Relaxed structures: C2/m NbAs2(20-1) on P63/mmc Ru(10-10)

2 cells of NbAs2(20-1) on 4 of Ru(10-10), with [112] along [2-42-3]; the film is strained by +1.3% and −2.6% in the plane and +0.7% along its normal. The learned potential PET-MAD placed the film on the substrate, for up to three pairs of terminations. DFT then relaxed up to 6 Å on each side of the interface, with the rest of the substrate held and the rest of the film rigid, and the same atoms of each slab alone.

The strained slab of C2/m NbAs2(20-1) alone (24 As and 12 Nb atoms), relaxed in r2SCAN+rVV10:
36
Lattice="5.3983 4.2669 0 -5.3983 4.2669 0 0 0 25.6" pbc="T T F"
As 2.48 4.733 6.795
As -0.219 6.866 6.795
As 0.127 1.727 6.911
As -2.573 3.861 6.911
Nb 2.649 2.135 7.577
Nb -0.05 4.268 7.577
Nb 4.331 4.323 8.713
Nb 1.631 6.456 8.713
As -1.236 2.649 9.246
As -3.936 4.782 9.246
As 1.791 3.844 9.487
As -0.908 5.977 9.487
As 4.19 4.117 11.425
As 1.491 6.251 11.425
As -0.858 3.173 11.625
As -3.557 5.307 11.625
Nb 1.661 3.631 12.233
Nb -1.038 5.764 12.233
Nb 3.328 5.842 13.358
Nb 0.628 7.975 13.358
As 0.453 2.03 13.964
As -2.247 4.164 13.964
As 3.507 3.238 14.178
As 0.808 5.372 14.178
As 3.215 5.656 16.08
As 0.516 7.789 16.08
As 0.845 2.568 16.285
As -1.854 4.701 16.285
Nb 3.37 3.018 16.882
Nb 0.671 5.151 16.882
Nb -0.329 0.984 18.007
Nb -3.028 3.118 18.007
As -0.524 3.523 18.638
As -3.223 5.657 18.638
As 2.572 4.816 18.774
As -0.127 6.949 18.774
